Relaxed structures: amorphous Si81H7N7C5 at 2.258 g/cm³

A learned potential made each cell by melting and quenching, and DFT then relaxed it at 0 K.

A cell of the glass, at a fixed density (C5H7N7Si83), relaxed in r2SCAN+rVV10:
102
Lattice="12.2443 0 0 0 12.2443 0 0 0 12.2443" pbc="T T T"
C 10.006 8.087 0.116
Si 9.534 12.075 0.126
Si 3.655 4.036 0.168
N 7.946 5.985 0.419
Si 0.363 10.92 0.453
Si 2.121 5.732 0.613
Si 11.342 1.384 0.785
Si 9.022 4.638 0.84
Si 6.245 5.979 0.804
H 9.435 8.709 0.832
Si 5.834 12.24 0.839
Si 11.429 7.185 1.045
Si 2.941 7.895 1.037
Si 7.436 2.954 1.365
C 0.41 0.221 1.612
Si 2.075 1.25 1.557
Si 0.905 8.891 1.696
Si 7.858 11.43 1.802
H 1.407 5.444 1.901
Si 5.274 3.89 2.004
Si 11.487 3.243 2.174
Si 4.156 0.516 2.445
Si 4.903 7.532 2.405
Si 10.447 5.309 2.531
Si 7.916 1.271 2.924
Si 1.327 2.831 3.114
Si 0.052 0.12 3.468
Si 10.012 1.981 3.529
Si 4.628 5.532 3.631
Si 1.768 9.892 3.699
H 10.168 9.48 3.763
Si 4.766 2.282 3.852
N 10.68 0.432 4.008
Si 3.797 11.134 4.072
N 1.008 1.415 4.156
Si 2.419 4.718 4.222
Si 5.141 9.198 4.179
N 0.393 10.852 4.223
H 8.409 8.134 4.395
C 9.472 9.911 4.49
Si 9.703 4.093 4.623
C 8.445 9.128 4.871
Si 6.78 1.81 4.962
H 11.678 8.183 5.017
Si 9.916 11.588 5.142
Si 3.106 8.59 5.25
H 0.423 4.241 5.364
Si 3.186 2.92 5.518
H 8.697 0.003 5.65
Si 6.004 5.343 5.655
Si 2.006 6.607 5.747
Si 1.302 1.411 5.854
Si 7.727 3.808 5.906
Si 6.856 9.235 5.869
Si 0.314 10.795 5.971
Si 11.402 4.144 6.172
Si 0.36 8.368 6.187
N 1.499 11.976 6.434
N 11.015 11.416 6.494
Si 3.214 11.752 6.565
Si 4.458 4.165 6.976
Si 6.636 7.191 7.011
Si 6.519 0.767 7.114
Si 11.883 2.137 7.257
Si 3.676 9.596 7.59
Si 6.002 10.707 7.619
Si 2.958 5.795 7.738
Si 10.682 0.188 7.905
Si 11.48 5.568 7.97
Si 4.573 7.459 8.109
Si 11.412 7.882 8.074
Si 5.181 2.411 8.277
Si 8.547 1.103 8.367
Si 3.23 1.216 8.393
Si 8.212 3.468 8.356
Si 9.733 9.411 8.734
Si 1.255 2.627 8.842
Si 8.229 7.595 8.833
Si 1.23 4.968 9.116
Si 9.748 4.931 9.387
Si 2.199 9.353 9.642
N 8.896 6.362 9.947
Si 6.366 3.403 9.988
Si 6.661 10.747 9.966
Si 0.286 8.05 10.107
Si 11.598 12.115 10.15
Si 5.047 7.396 10.362
Si 8.099 0.339 10.546
Si 3.302 0.391 10.541
Si 7.035 8.535 10.57
Si 1.457 11.294 10.618
Si 12.239 2.198 10.896
Si 5.176 5.172 11.046
Si 10.662 9.262 10.985
Si 10.84 4.2 11.315
Si 0.378 5.928 11.306
Si 3.693 8.962 11.373
Si 4.802 11.052 11.376
Si 8.618 7.128 11.522
Si 6.684 1.812 11.725
Si 2.361 2.174 11.725
C 10.951 11.013 11.657

A cell of the glass, at a fixed density (C5H8N8Si87), relaxed in r2SCAN+rVV10:
108
Lattice="12.4491 0 0 0 12.4491 0 0 0 12.4491" pbc="T T T"
N 8.705 1.374 0.012
Si 8.87 7.85 0.037
Si 5.588 1.239 0.131
Si 2.762 5.853 0.09
N 7.938 11.112 0.134
N 5.196 10.524 0.334
Si 3.674 11.445 0.307
Si 2.323 1.537 0.418
Si 11.327 2.742 0.433
Si 1.461 9.53 0.473
C 5.718 3.084 0.563
Si 10.964 11.343 0.871
Si 2.208 3.84 1.137
Si 9.965 0.959 1.196
Si 6.579 11.128 1.211
Si 6.032 6.995 1.363
N 6.142 0.316 1.542
H 10.138 10.277 1.533
Si 7.29 3.777 1.578
Si 2.378 7.67 1.625
Si 4.323 3.393 1.87
Si 7.775 8.479 1.997
Si 0.008 3.94 2.12
Si 11.695 6.204 2.127
Si 0.505 10.937 2.112
Si 2.407 12.371 2.145
C 6.804 5.504 2.323
C 7.083 10.123 2.699
Si 4.373 7.967 2.777
Si 5.842 0.855 3.176
Si 3.719 1.625 3.192
Si 5.35 4.83 3.323
Si 9.25 0.626 3.422
Si 7.882 6.656 3.429
Si 0.924 7.341 3.434
Si 7.641 2.361 3.542
Si 5.648 9.605 3.849
Si 10.125 6.396 3.886
Si 0.157 9.637 4.055
Si 7.872 11.193 4.077
Si 12.014 2.954 4.294
Si 4.066 6.37 4.473
Si 10.654 8.539 4.842
Si 5.616 11.695 4.857
Si 11.048 0.818 4.965
Si 1.888 5.868 5.138
Si 6.955 7.996 5.2
Si 3.627 2.454 5.335
Si 10.413 4.482 5.258
Si 6.105 4.421 5.436
Si 1.481 3.531 5.513
Si 8.236 3.52 5.531
Si 8.802 9.751 5.679
Si 0.114 11.425 5.763
N 5.012 3.275 6.112
Si 4.183 0.424 6.448
Si 5.574 6.617 6.495
H 10.875 4.829 6.646
Si 1.854 0.294 6.977
Si 9.844 0.967 7.083
Si 11.008 8.255 7.135
Si 8.632 7.789 7.286
H 3.771 8.849 7.341
Si 5.45 2.187 7.452
Si 7.884 2.246 7.488
Si 2.096 6.129 7.491
Si 1.031 2.585 7.626
Si 9.621 11.132 7.601
Si 11.803 10.388 7.768
Si 7.506 5.748 7.875
Si 3.972 7.515 7.997
Si 12.417 6.863 8.325
Si 11.382 1.929 8.655
H 6.437 11.992 8.741
Si 2.421 4.202 8.865
Si 8.252 3.857 9.212
Si 7.314 7.631 9.206
Si 1.846 12.122 9.18
H 3.79 9.988 9.279
Si 4.419 3.006 9.481
Si 1.239 8.09 9.816
Si 9.083 11.097 9.912
Si 12.243 0.201 10.041
Si 10.517 3.758 10.023
Si 2.498 10.079 10.017
Si 5.646 12.026 10.01
H 8.466 7.397 10.136
Si 5.139 7.848 10.093
Si 3.695 0.83 10.169
Si 11.725 5.726 10.296
Si 1.619 5.818 10.54
H 0.914 2.935 10.669
N 7.505 3.66 10.818
Si 11.148 10.841 11.02
N 6.477 0.613 11.187
Si 5.614 9.906 11.162
Si 5.808 3.94 11.28
Si 7.954 9.74 11.432
Si 0.495 1.78 11.545
Si 12.259 8.808 11.491
Si 8.069 0.069 11.551
N 10.188 3.511 11.751
Si 5.039 6.167 11.791
C 2.572 10.393 11.805
C 3.852 0.787 12.059
Si 8.554 3.115 12.14
H 8.009 6.656 12.199
Si 11.066 7.006 12.298

A cell of the glass, at a fixed density (C6H7N7Si85), relaxed in r2SCAN+rVV10:
105
Lattice="12.3548 0 0 0 12.3548 0 0 0 12.3548" pbc="T T T"
H 0.329 7.083 0.447
H 6.108 1.854 0.47
N 7.32 6.043 0.554
Si 3.459 8.221 0.823
Si 4.538 4.597 0.943
Si 9.1 11.327 0.896
Si 3.703 0.42 0.956
Si 9.302 1.379 1.044
Si 8.004 4.484 1.017
Si 11.626 1.267 1.217
Si 1.993 11.222 1.234
Si 6.212 2.987 1.44
Si 2.158 4.644 1.362
Si 1.489 7.006 1.385
Si 4.765 6.708 1.946
H 8.789 7.912 1.927
Si 7.758 6.836 1.999
Si 10.345 5.33 2.202
Si 11.558 3.264 2.384
N 6.262 7.506 2.463
Si 2.859 9.571 2.631
C 8.472 5.24 2.735
Si 0.484 12.203 2.716
Si 9.502 10.457 3.125
Si 4.156 0.721 3.31
Si 1.313 3.573 3.324
Si 0.671 8.118 3.421
Si 9.723 2.299 3.455
Si 6.014 2.27 3.692
Si 11.856 10.253 3.777
Si 5.959 8.424 3.9
Si 1.928 1.318 3.957
Si 11.317 6.47 4.015
Si 4.555 10.641 4.048
Si 9.268 0.143 4.195
Si 4.057 6.844 4.187
Si 8.011 4.619 4.461
H 12.004 0.962 4.642
Si 8.171 9.044 4.578
N 9.117 3.302 4.803
C 6.24 3.841 4.796
Si 7.313 0.892 5.094
Si 0.233 4.716 5.09
Si 4.614 4.779 5.143
Si 2.133 7.689 5.185
Si 9.472 7.147 5.386
Si 10.987 0.489 5.637
Si 6.337 11.231 5.579
N 8.307 5.833 5.713
N 7.664 10.135 5.824
H 2.457 8.971 5.892
Si 11.925 10.809 6.202
Si 1.675 1.632 6.311
Si 9.283 2.754 6.528
Si 4.467 10.23 6.451
N 10.768 1.89 6.635
Si 3.482 3.107 6.625
Si 6.374 3.161 6.582
Si 1.379 6.038 6.625
C 7.719 1.81 6.72
Si 12.14 3.004 6.743
N 4.947 2.248 7.03
Si 5.023 5.808 7.228
Si 8.175 5.46 7.448
Si 8.093 10.433 7.478
Si 1.226 11.941 7.494
Si 10.165 7.644 7.632
Si 5.074 8.165 7.675
Si 10.353 9.944 7.724
C 6.48 4.675 7.753
C 9.39 4.059 7.925
Si 2.982 4.949 7.961
Si 7.414 0.451 8.074
Si 12.15 6.523 8.269
Si 3.182 11.013 8.278
Si 11.246 4.314 8.547
C 8.587 6.995 8.529
Si 5.396 1.61 8.641
Si 7.245 8.487 8.656
Si 3.299 8.836 9.202
Si 6.229 3.747 9.444
Si 0.17 12.048 9.639
Si 8.555 3.752 9.691
Si 1.48 7.366 9.785
Si 10.47 11.004 9.774
Si 3.906 0.342 9.891
Si 8.706 0.16 10.055
Si 2.677 5.364 10.229
Si 8.715 6.063 10.242
Si 11.48 3.64 10.887
Si 6.643 8.926 10.9
Si 4.953 5.164 10.987
H 0.874 8.044 10.965
Si 9.573 2.144 11.125
Si 4.34 9.338 11.275
Si 6.824 6.647 11.379
Si 2.6 1.631 11.529
Si 1.507 3.781 11.558
Si 7.371 11.11 11.618
Si 0.48 0.726 11.65
Si 0.731 10.702 11.668
Si 4.999 11.593 11.718
Si 10.789 10.204 11.945
Si 10.065 5.176 12.126
H 10.498 8.745 12.147

A cell of the glass, at a fixed density (C5H7N7Si83), relaxed in r2SCAN+rVV10:
102
Lattice="12.2443 0 0 0 12.2443 0 0 0 12.2443" pbc="T T T"
Si 8.107 4.169 0.015
Si 7.915 7.844 0.004
N 6.728 9.092 0.044
Si 4.434 12.187 0.221
Si 4.985 9.177 0.256
Si 0.979 0.103 0.494
H 7.196 6.664 0.527
N 3.85 7.964 0.776
Si 7.016 10.657 0.772
Si 10.906 0.21 1.036
Si 2.857 3.343 1.132
Si 5.964 4.52 1.204
N 9.233 8.109 1.202
Si 9.662 9.797 1.235
C 5.216 10.808 1.273
Si 0.453 3.646 1.366
Si 2.846 1.108 1.546
C 8.97 3.368 1.533
Si 0.574 10.345 1.682
Si 10.591 2.384 1.835
Si 0.644 6.918 1.848
N 8.237 10.496 1.95
Si 3.09 7.117 2.091
C 11.009 10.785 2.114
H 7.478 0.861 2.253
H 12.223 8.126 2.431
Si 4.033 4.975 2.452
Si 8.853 7.217 2.648
Si 7.331 3.394 2.734
Si 9.034 4.901 2.73
H 7.416 7.491 3.001
Si 5.134 11.303 3.147
Si 0.348 5.132 3.254
Si 7.051 0.368 3.61
Si 8.372 10.778 3.684
Si 3.403 0.565 3.809
Si 1.378 9.842 3.873
Si 3.171 8.397 4.021
Si 10.638 10.946 4.035
H 0.413 2.182 4.079
Si 11.154 2.285 4.143
Si 10.637 4.512 4.347
Si 4.044 4.418 4.697
Si 9.949 7.738 4.674
Si 6.859 2.32 4.827
Si 4.924 9.659 4.829
Si 1.86 5.132 5.086
Si 11.784 9.094 5.076
Si 4.521 2.183 5.198
Si 1.996 11.649 5.323
Si 8.314 9.2 5.386
Si 10.666 0.525 5.564
Si 2.921 7.073 5.885
Si 6.328 8.139 5.925
Si 5.083 6.108 6.013
Si 10.082 5.901 6.078
Si 3.547 10.438 6.59
Si 0.369 0.374 6.806
Si 7.927 2.73 6.945
Si 1.103 4.598 7.181
Si 9.101 0.659 7.403
Si 0.104 8.496 7.42
Si 8.573 10.418 7.456
Si 4.379 1.651 7.567
Si 8.63 5.022 7.662
Si 11.733 6.201 7.701
Si 2.601 8.549 7.691
Si 0.636 2.425 7.918
Si 5.119 5.083 8.092
Si 6.722 8.864 8.148
Si 4.543 11.7 8.303
Si 6.121 2.965 8.35
H 6.003 11.401 8.423
Si 10.637 9.722 8.536
Si 2.894 4.75 8.72
Si 2.695 2.434 8.943
Si 11.972 11.623 8.894
Si 10.378 4.886 9.207
Si 7.731 6.974 9.165
Si 4.65 8.358 9.325
Si 10.267 0.84 9.58
Si 11.548 2.961 9.788
Si 5.651 6.275 9.975
H 2.842 1.719 10.256
Si 3.581 11.092 10.441
Si 6.467 3.051 10.701
C 8.838 7.439 10.679
Si 10.18 8.803 10.651
Si 1.225 11.21 10.677
C 4.089 9.31 10.831
Si 2.711 5.601 10.889
Si 9.604 5.77 11.23
N 11.668 8.126 11.305
Si 0.602 4.546 11.393
Si 2.854 8.018 11.547
Si 9.376 11.86 11.509
Si 6.38 0.901 11.606
Si 4.466 4.082 11.671
N 9.679 10.129 11.734
Si 0.766 9.147 11.819
N 7.601 11.971 11.905
Si 11.694 6.502 12.034

A cell of the glass, at a fixed density (C5H8N8Si87), relaxed in r2SCAN+rVV10:
108
Lattice="12.4491 0 0 0 12.4491 0 0 0 12.4491" pbc="T T T"
Si 6.012 6.617 0.133
Si 7.852 10.235 0.219
Si 12.285 1.996 0.314
Si 12.183 4.397 0.347
Si 4.693 8.592 0.259
Si 5.589 10.795 0.304
Si 8.355 1.335 0.535
Si 9.309 4.931 0.683
N 1.354 5.022 0.666
N 12.352 8.332 0.703
H 10.274 10.526 1.062
Si 4.66 5.063 1.236
Si 1.626 0.885 1.429
Si 0.753 11.104 1.448
Si 10.439 1.1 1.526
Si 4.097 1.524 1.523
C 12.34 7.384 1.536
Si 7.483 5.836 1.74
C 10.926 4.815 1.77
Si 3.061 7.894 1.824
Si 1.449 6.266 1.876
Si 10.91 11.355 2.144
Si 6.691 1.783 2.282
Si 5.238 12.041 2.375
Si 10.919 6.636 2.529
Si 7.916 9.525 2.549
Si 2.146 9.798 2.799
Si 8.748 7.373 2.908
N 10.205 2.061 2.955
Si 6.554 4.081 2.967
Si 4.634 6.721 3.069
Si 10.945 3.556 3.239
N 1.449 5.716 3.539
Si 1.361 1.837 3.567
Si 3.642 2.685 3.559
Si 5.847 8.818 3.596
C 6.358 0.544 3.671
N 0.175 3.15 3.686
Si 4.152 10.516 3.72
H 9.837 1.595 3.78
Si 9.259 10.938 3.875
N 11.472 6.768 4.176
Si 4.721 4.699 4.365
H 11.933 9.377 4.431
Si 1.081 4.327 4.523
N 10.032 4.281 4.565
Si 8.23 4.223 4.743
Si 0.937 9.481 4.739
Si 0.628 6.637 4.791
Si 7.719 0.04 4.91
Si 5.043 1.259 4.961
H 9.881 10.147 4.977
Si 8.154 6.579 5.092
H 8.45 1.304 5.259
H 2.247 3.812 5.274
Si 10.847 5.623 5.36
N 1.415 7.956 5.496
Si 1.708 0.813 5.692
Si 6.537 8.132 5.721
Si 3.691 11.68 5.722
C 0.135 5.189 5.893
C 9.573 6.496 6.413
Si 1.339 11.112 6.353
Si 5.142 4.897 6.809
Si 7.355 3.866 6.969
Si 4.755 7.321 7.027
Si 2.391 7.837 6.976
Si 7.969 9.456 7.073
Si 9.883 8.159 7.206
Si 7.061 11.628 7.215
Si 1.983 2.386 7.479
Si 0.615 4.417 7.538
Si 9.086 5.273 7.822
Si 4.75 11.059 7.768
Si 1.278 9.591 8.15
Si 4.125 3.212 8.264
Si 1.921 6.113 8.544
Si 6.379 2.383 8.659
Si 11.675 8.549 8.688
Si 11.047 4.418 8.833
Si 5.232 8.864 8.787
H 10.19 12.049 8.769
H 9.361 1.76 8.956
Si 7.574 8.578 9.237
Si 6.999 0.162 9.427
Si 1.742 1.32 9.554
Si 7.922 6.276 9.567
Si 3.263 11.878 9.608
Si 10.228 2.55 9.888
Si 0.546 7.22 10.099
Si 10.525 11.926 10.225
Si 3.529 6.149 10.251
Si 2.068 9.945 10.324
Si 5.877 5.597 10.485
Si 12.043 1.188 10.594
Si 3.102 3.001 10.56
Si 3.802 8.441 10.573
Si 10.972 9.727 10.583
Si 6.537 3.404 10.822
Si 11.492 5.611 10.793
Si 5.145 12.26 10.909
Si 8.924 8.782 11.216
Si 8.448 12.173 11.322
Si 9.416 6.494 11.397
Si 8.74 3.193 11.666
Si 4.87 2 11.763
Si 0.359 9.544 12.026
Si 2.808 4.824 12.13

A cell of the glass, at a fixed density (C5H7N7Si84), relaxed in r2SCAN+rVV10:
103
Lattice="12.2901 0 0 0 12.2901 0 0 0 12.2901" pbc="T T T"
Si 11.864 2.482 0.14
C 8.524 11.554 0.065
H 9.423 10.942 0.265
Si 5.5 9.649 0.748
Si 8.91 5.028 0.752
N 5.855 4.487 0.925
Si 4.194 5.058 0.944
Si 6.812 5.979 1.044
Si 10.15 1.258 1.14
Si 6.192 2.826 1.183
Si 10.785 6.327 1.162
N 4.746 1.931 1.54
Si 10.931 8.646 1.526
Si 7.39 10.771 1.566
Si 1.855 9.861 1.916
Si 1.693 12.187 1.909
H 9.547 2.306 2.047
N 10.827 0.148 2.25
Si 0.337 3.067 2.22
Si 2.396 4.139 2.196
Si 1.686 6.386 2.271
Si 4.019 9.075 2.421
N 7.247 2.627 2.538
Si 9.049 9.567 2.596
Si 3.949 6.741 2.694
Si 8.481 3.868 2.845
Si 12.023 5.256 2.883
Si 12.254 0.88 3.193
Si 4.39 1.831 3.283
Si 10.615 11.09 3.329
Si 7.57 6.08 3.355
Si 0.077 9.374 3.375
Si 9.412 7.538 3.543
Si 3.057 0.034 3.792
Si 6.679 11.509 3.802
Si 6.597 1.619 3.869
Si 4.502 10.53 4.143
Si 3.33 3.655 4.289
Si 4.436 5.677 4.753
Si 9.536 3.696 5.04
Si 11.327 5.229 5.131
H 1.868 7.157 5.207
Si 6.607 6.115 5.542
Si 10.371 11.87 5.497
Si 10.567 7.422 5.588
Si 1.923 0.367 5.824
Si 0.098 8.958 5.972
Si 6.982 10.674 6.038
Si 7.158 2.094 6.08
Si 2.117 2.738 6.138
Si 3.054 6.946 6.107
Si 4.287 9.115 6.096
Si 9.454 1.598 6.218
C 6.153 8.926 6.234
C 6.969 7.827 6.282
Si 7.818 4.362 6.592
Si 0.035 11.343 6.591
Si 0.399 4.249 6.772
Si 9.088 10.404 6.843
Si 8.777 8.082 6.889
Si 5.978 0.273 7.046
H 5.001 3.594 7.292
Si 3.664 11.834 7.264
N 3.694 10.06 7.472
Si 3.751 3.015 7.873
Si 1.749 5.836 7.88
Si 0.938 8.023 8.151
Si 11.094 3.648 8.457
Si 10.045 1.465 8.598
Si 9.049 4.883 8.674
Si 3.041 9.102 8.821
Si 11.634 11.978 8.796
H 5.409 6.714 8.875
Si 9.392 11.333 8.931
Si 9.255 7.271 9.04
Si 3.737 1.01 9.085
Si 5.976 0.544 9.401
H 5.826 10.415 9.502
Si 2.718 4.279 9.563
Si 11.44 7.93 9.823
Si 4.593 7.451 9.9
C 6.136 11.164 10.251
Si 2.66 10.457 10.637
C 6.857 1.596 10.749
Si 11.531 4.001 10.711
Si 7.929 10.735 10.719
Si 0.508 11.436 10.75
Si 8.752 1.706 10.818
Si 2.666 2.121 10.818
Si 9.177 3.993 10.942
Si 8.171 8.37 10.865
Si 3.49 5.784 11.114
Si 11.911 6.168 11.351
Si 4.711 11.252 11.545
Si 11.64 9.531 11.576
Si 6.102 7.769 11.748
N 6.156 1.944 11.818
H 9.12 8.171 12.009
Si 1.199 0.882 12.103
Si 1.569 8.981 12.091
N 9.017 0.666 12.237
Si 4.437 1.324 12.211
Si 1.68 6.689 12.227
